Relaxed surfaces of CdSnP2 (I-42d)

Miller indices refer to the conventional cell with roughly a = 5.9 Å, c = 11.6 Å. A slab's termination, or an adsorbate's site, needn't be the most stable one. Unless it was free, the lattice is the bulk crystal's, which may come from another functional.

A (001) slab (8 Cd, 16 P and 8 Sn atoms), relaxed in r2SCAN+rVV10:
32
Lattice="5.9096 0 0 0 11.8192 0 0 0 25.9327" pbc="T T F"
P 3.796 2.237 7.134
P 2.113 3.673 7.134
Sn 0 8.864 8.396
Sn 0 2.955 8.56
Cd 3.325 0.48 8.867
Cd 2.584 5.43 8.867
P 1.385 7.385 9.967
P 4.525 10.344 9.967
P 1.335 1.433 10.131
P 4.575 4.477 10.131
Cd 2.955 8.864 11.387
Cd 2.955 2.955 11.493
Sn 0.002 5.986 11.577
Sn 5.907 11.743 11.577
P 4.432 1.409 12.966
P 1.477 4.501 12.966
P 4.432 7.473 12.966
P 1.477 10.256 12.966
Cd 0 2.955 14.439
Sn 2.953 5.986 14.356
Sn 2.957 11.743 14.356
Cd 0 8.864 14.546
P 1.62 1.433 15.801
P 4.289 4.477 15.801
P 1.57 7.385 15.966
P 4.34 10.344 15.966
Cd 5.539 0.48 17.066
Cd 0.371 5.43 17.066
Sn 2.955 2.955 17.373
Sn 2.955 8.864 17.537
P 5.068 2.237 18.799
P 0.842 3.673 18.799

A (001) slab with CO added as an adsorbate (1 C, 16 Cd, 1 O, 32 P and 16 Sn atoms), relaxed in r2SCAN+rVV10 with the first 36 atoms held:
66
Lattice="11.8192 0 0 0 11.8192 0 0 0 25.9327" pbc="T T F"
P 3.796 2.237 5.884
P 9.706 2.237 5.884
P 2.113 3.673 5.884
P 8.023 3.673 5.884
Sn 0 8.864 7.146
Sn 5.91 8.864 7.146
Sn 0 2.955 7.31
Sn 5.91 2.955 7.31
Cd 3.325 0.48 7.617
Cd 9.235 0.48 7.617
Cd 2.584 5.43 7.617
Cd 8.494 5.43 7.617
P 1.385 7.385 8.717
P 7.294 7.385 8.717
P 4.525 10.344 8.717
P 10.435 10.344 8.717
P 1.335 1.433 8.881
P 7.244 1.433 8.881
P 4.575 4.477 8.881
P 10.485 4.477 8.881
Cd 2.955 8.864 10.137
Cd 8.864 8.864 10.137
Cd 2.955 2.955 10.243
Cd 8.864 2.955 10.243
Sn 0.002 5.986 10.327
Sn 5.912 5.986 10.327
Sn 5.907 11.743 10.327
Sn 11.817 11.743 10.327
P 4.432 1.409 11.716
P 10.342 1.409 11.716
P 1.477 4.501 11.716
P 7.387 4.501 11.716
P 4.432 7.473 11.716
P 10.342 7.473 11.716
P 1.477 10.256 11.716
P 7.387 10.256 11.716
Sn 2.942 5.977 13.104
Sn 8.848 5.976 13.097
Sn 2.966 11.735 13.13
Sn 8.859 11.746 13.12
Cd 5.901 2.967 13.181
Cd 11.818 2.962 13.179
Cd 5.926 8.893 13.294
Cd 11.803 8.92 13.301
P 1.651 1.474 14.54
P 7.541 1.471 14.544
P 4.317 4.517 14.563
P 10.215 4.497 14.552
P 1.554 7.403 14.678
P 7.501 7.412 14.708
P 4.383 10.362 14.735
P 10.235 10.39 14.781
Cd 5.589 0.495 15.845
Cd 11.502 0.524 15.82
Cd 0.359 5.482 15.846
Cd 6.323 5.456 15.84
Sn 9.612 8.217 15.957
Sn 2.981 2.983 16.126
Sn 8.881 2.974 16.129
Sn 3.534 8.312 16.078
C 1.998 9.825 17.135
P 0.858 3.703 17.55
P 5.08 2.259 17.567
P 10.996 2.268 17.56
P 6.771 3.687 17.568
O 1.544 10.624 17.795

A (001) slab with CO added as an adsorbate (1 C, 16 Cd, 1 O, 32 P and 16 Sn atoms), relaxed in r2SCAN+rVV10 with the first 36 atoms held:
66
Lattice="11.8192 0 0 0 11.8192 0 0 0 25.9327" pbc="T T F"
P 3.796 2.237 5.884
P 9.706 2.237 5.884
P 2.113 3.673 5.884
P 8.023 3.673 5.884
Sn 0 8.864 7.146
Sn 5.91 8.864 7.146
Sn 0 2.955 7.31
Sn 5.91 2.955 7.31
Cd 3.325 0.48 7.617
Cd 9.235 0.48 7.617
Cd 2.584 5.43 7.617
Cd 8.494 5.43 7.617
P 1.385 7.385 8.717
P 7.294 7.385 8.717
P 4.525 10.344 8.717
P 10.435 10.344 8.717
P 1.335 1.433 8.881
P 7.244 1.433 8.881
P 4.575 4.477 8.881
P 10.485 4.477 8.881
Cd 2.955 8.864 10.137
Cd 8.864 8.864 10.137
Cd 2.955 2.955 10.243
Cd 8.864 2.955 10.243
Sn 0.002 5.986 10.327
Sn 5.912 5.986 10.327
Sn 5.907 11.743 10.327
Sn 11.817 11.743 10.327
P 4.432 1.409 11.716
P 10.342 1.409 11.716
P 1.477 4.501 11.716
P 7.387 4.501 11.716
P 4.432 7.473 11.716
P 10.342 7.473 11.716
P 1.477 10.256 11.716
P 7.387 10.256 11.716
Sn 2.951 5.985 13.121
Sn 8.854 5.992 13.123
Sn 2.969 11.753 13.097
Sn 8.879 11.752 13.099
Cd 0.004 2.945 13.182
Cd 5.926 2.939 13.181
Cd 0 8.824 13.309
Cd 5.908 8.826 13.309
P 4.258 4.415 14.519
P 10.169 4.435 14.531
P 1.581 1.389 14.559
P 7.498 1.392 14.563
P 4.315 10.313 14.703
P 10.22 10.304 14.702
P 1.58 7.347 14.779
P 7.483 7.348 14.776
Cd 5.505 0.437 15.849
Cd 11.41 0.426 15.842
Cd 0.286 5.419 15.834
Cd 6.11 5.505 15.882
Sn 2.21 9.514 15.964
Sn 8.104 9.513 15.956
Sn 2.907 2.933 16.117
Sn 8.819 2.947 16.116
P 5.035 2.235 17.548
P 10.934 2.217 17.54
P 6.713 3.669 17.539
C 4.371 6.536 17.54
P 0.798 3.65 17.555
O 3.554 6.26 18.266

A (001) slab (16 Cd, 32 P and 16 Sn atoms), relaxed in r2SCAN+rVV10 with the first 36 atoms held:
64
Lattice="11.8192 0 0 0 11.8192 0 0 0 25.9327" pbc="T T F"
P 3.796 2.237 5.884
P 9.706 2.237 5.884
P 2.113 3.673 5.884
P 8.023 3.673 5.884
Sn 0 8.864 7.146
Sn 5.91 8.864 7.146
Sn 0 2.955 7.31
Sn 5.91 2.955 7.31
Cd 3.325 0.48 7.617
Cd 9.235 0.48 7.617
Cd 2.584 5.43 7.617
Cd 8.494 5.43 7.617
P 1.385 7.385 8.717
P 7.294 7.385 8.717
P 4.525 10.344 8.717
P 10.435 10.344 8.717
P 1.335 1.433 8.881
P 7.244 1.433 8.881
P 4.575 4.477 8.881
P 10.485 4.477 8.881
Cd 2.955 8.864 10.137
Cd 8.864 8.864 10.137
Cd 2.955 2.955 10.243
Cd 8.864 2.955 10.243
Sn 0.002 5.986 10.327
Sn 5.912 5.986 10.327
Sn 5.907 11.743 10.327
Sn 11.817 11.743 10.327
P 4.432 1.409 11.716
P 10.342 1.409 11.716
P 1.477 4.501 11.716
P 7.387 4.501 11.716
P 4.432 7.473 11.716
P 10.342 7.473 11.716
P 1.477 10.256 11.716
P 7.387 10.256 11.716
Sn 2.942 5.975 13.098
Sn 8.851 5.976 13.098
Sn 2.961 11.739 13.122
Sn 8.871 11.739 13.123
Cd 5.905 2.966 13.183
Cd 11.816 2.964 13.182
Cd 0.001 8.905 13.308
Cd 5.91 8.905 13.308
P 1.657 1.483 14.535
P 7.563 1.481 14.533
P 4.326 4.518 14.558
P 10.231 4.512 14.557
P 1.599 7.422 14.699
P 7.51 7.423 14.699
P 4.336 10.38 14.778
P 10.248 10.383 14.78
Cd 5.628 0.49 15.828
Cd 11.538 0.496 15.83
Cd 0.397 5.486 15.841
Cd 6.316 5.485 15.839
Sn 3.709 8.213 15.961
Sn 9.622 8.213 15.959
Sn 2.996 2.981 16.124
Sn 8.907 2.973 16.125
P 5.108 2.258 17.548
P 0.875 3.699 17.546
P 6.784 3.695 17.544
P 11.02 2.26 17.554

A (001) slab (16 Cd, 32 P and 16 Sn atoms), relaxed in HSE06+D4 with the first 36 atoms held:
64
Lattice="11.8192 0 0 0 11.8192 0 0 0 25.9327" pbc="T T F"
P 3.796 2.237 5.884
P 9.706 2.237 5.884
P 2.113 3.673 5.884
P 8.023 3.673 5.884
Sn 0 8.864 7.146
Sn 5.91 8.864 7.146
Sn 0 2.955 7.31
Sn 5.91 2.955 7.31
Cd 3.325 0.48 7.617
Cd 9.235 0.48 7.617
Cd 2.584 5.43 7.617
Cd 8.494 5.43 7.617
P 1.385 7.385 8.717
P 7.294 7.385 8.717
P 4.525 10.344 8.717
P 10.435 10.344 8.717
P 1.335 1.433 8.881
P 7.244 1.433 8.881
P 4.575 4.477 8.881
P 10.485 4.477 8.881
Cd 2.955 8.864 10.137
Cd 8.864 8.864 10.137
Cd 2.955 2.955 10.243
Cd 8.864 2.955 10.243
Sn 0.002 5.986 10.327
Sn 5.912 5.986 10.327
Sn 5.907 11.743 10.327
Sn 11.817 11.743 10.327
P 4.432 1.409 11.716
P 10.342 1.409 11.716
P 1.477 4.501 11.716
P 7.387 4.501 11.716
P 4.432 7.473 11.716
P 10.342 7.473 11.716
P 1.477 10.256 11.716
P 7.387 10.256 11.716
Sn 2.947 5.97 13.068
Sn 8.857 5.969 13.068
Sn 2.964 11.734 13.095
Sn 8.875 11.733 13.095
Cd 5.907 2.962 13.172
Cd 11.816 2.962 13.172
Cd 0.02 8.894 13.276
Cd 5.929 8.894 13.276
P 1.664 1.47 14.499
P 7.572 1.467 14.498
P 4.317 4.515 14.526
P 10.223 4.512 14.526
P 1.601 7.407 14.658
P 7.511 7.407 14.658
P 4.337 10.367 14.722
P 10.248 10.368 14.723
Cd 5.635 0.468 15.783
Cd 11.546 0.47 15.784
Cd 0.408 5.464 15.787
Cd 6.321 5.464 15.788
Sn 3.652 8.256 15.966
Sn 9.564 8.255 15.964
Sn 3 2.968 16.067
Sn 8.909 2.963 16.068
P 5.1 2.247 17.48
P 11.011 2.249 17.484
P 0.889 3.681 17.479
P 6.798 3.678 17.478

A (001) slab with CO added as an adsorbate (1 C, 16 Cd, 1 O, 32 P and 16 Sn atoms), relaxed in HSE06+D4 with the first 36 atoms held:
66
Lattice="11.8192 0 0 0 11.8192 0 0 0 25.9327" pbc="T T F"
P 3.796 2.237 5.884
P 9.706 2.237 5.884
P 2.113 3.673 5.884
P 8.023 3.673 5.884
Sn 0 8.864 7.146
Sn 5.91 8.864 7.146
Sn 0 2.955 7.31
Sn 5.91 2.955 7.31
Cd 3.325 0.48 7.617
Cd 9.235 0.48 7.617
Cd 2.584 5.43 7.617
Cd 8.494 5.43 7.617
P 1.385 7.385 8.717
P 7.294 7.385 8.717
P 4.525 10.344 8.717
P 10.435 10.344 8.717
P 1.335 1.433 8.881
P 7.244 1.433 8.881
P 4.575 4.477 8.881
P 10.485 4.477 8.881
Cd 2.955 8.864 10.137
Cd 8.864 8.864 10.137
Cd 2.955 2.955 10.243
Cd 8.864 2.955 10.243
Sn 0.002 5.986 10.327
Sn 5.912 5.986 10.327
Sn 5.907 11.743 10.327
Sn 11.817 11.743 10.327
P 4.432 1.409 11.716
P 10.342 1.409 11.716
P 1.477 4.501 11.716
P 7.387 4.501 11.716
P 4.432 7.473 11.716
P 10.342 7.473 11.716
P 1.477 10.256 11.716
P 7.387 10.256 11.716
Sn 2.94 5.978 13.072
Sn 8.85 5.977 13.067
Sn 2.962 11.737 13.097
Sn 8.858 11.747 13.086
Cd 5.899 2.969 13.166
Cd 11.81 2.97 13.164
Cd 5.918 8.903 13.273
Cd 11.817 8.911 13.275
P 1.651 1.467 14.495
P 7.555 1.472 14.5
P 4.3 4.514 14.522
P 10.209 4.513 14.521
P 1.567 7.401 14.643
P 7.49 7.408 14.654
P 4.356 10.364 14.695
P 10.223 10.381 14.72
Cd 5.61 0.474 15.781
Cd 11.5 0.504 15.753
Cd 0.383 5.468 15.787
Cd 6.298 5.468 15.787
Sn 3.582 8.279 15.988
Sn 9.526 8.277 15.966
Sn 2.981 2.97 16.059
Sn 8.882 2.977 16.062
C 1.978 9.833 17.282
P 5.077 2.252 17.474
P 10.985 2.26 17.468
P 0.871 3.68 17.469
P 6.776 3.68 17.478
O 1.56 10.623 17.958

A (001) slab with CO added as an adsorbate (1 C, 16 Cd, 1 O, 32 P and 16 Sn atoms), relaxed in HSE06+D4 with the first 36 atoms held:
66
Lattice="11.8192 0 0 0 11.8192 0 0 0 25.9327" pbc="T T F"
P 3.796 2.237 5.884
P 9.706 2.237 5.884
P 2.113 3.673 5.884
P 8.023 3.673 5.884
Sn 0 8.864 7.146
Sn 5.91 8.864 7.146
Sn 0 2.955 7.31
Sn 5.91 2.955 7.31
Cd 3.325 0.48 7.617
Cd 9.235 0.48 7.617
Cd 2.584 5.43 7.617
Cd 8.494 5.43 7.617
P 1.385 7.385 8.717
P 7.294 7.385 8.717
P 4.525 10.344 8.717
P 10.435 10.344 8.717
P 1.335 1.433 8.881
P 7.244 1.433 8.881
P 4.575 4.477 8.881
P 10.485 4.477 8.881
Cd 2.955 8.864 10.137
Cd 8.864 8.864 10.137
Cd 2.955 2.955 10.243
Cd 8.864 2.955 10.243
Sn 0.002 5.986 10.327
Sn 5.912 5.986 10.327
Sn 5.907 11.743 10.327
Sn 11.817 11.743 10.327
P 4.432 1.409 11.716
P 10.342 1.409 11.716
P 1.477 4.501 11.716
P 7.387 4.501 11.716
P 4.432 7.473 11.716
P 10.342 7.473 11.716
P 1.477 10.256 11.716
P 7.387 10.256 11.716
Sn 2.954 5.984 13.088
Sn 8.858 5.991 13.09
Sn 2.966 11.754 13.066
Sn 8.877 11.753 13.068
Cd 0.008 2.942 13.168
Cd 5.928 2.937 13.167
Cd 5.903 8.828 13.277
Cd 11.816 8.825 13.279
P 1.597 1.389 14.523
P 7.514 1.391 14.528
P 4.258 4.427 14.479
P 10.166 4.443 14.49
P 1.595 7.354 14.723
P 7.496 7.357 14.719
P 4.327 10.325 14.652
P 10.233 10.316 14.652
Cd 11.411 0.443 15.784
Cd 5.505 0.453 15.789
Cd 0.283 5.442 15.774
Cd 6.13 5.51 15.812
Sn 2.912 2.944 16.05
Sn 2.297 9.457 15.969
Sn 8.191 9.457 15.965
Sn 8.823 2.954 16.053
P 10.93 2.237 17.46
P 5.026 2.252 17.466
P 0.813 3.661 17.466
P 6.725 3.676 17.453
C 4.315 6.515 17.549
O 3.504 6.247 18.276
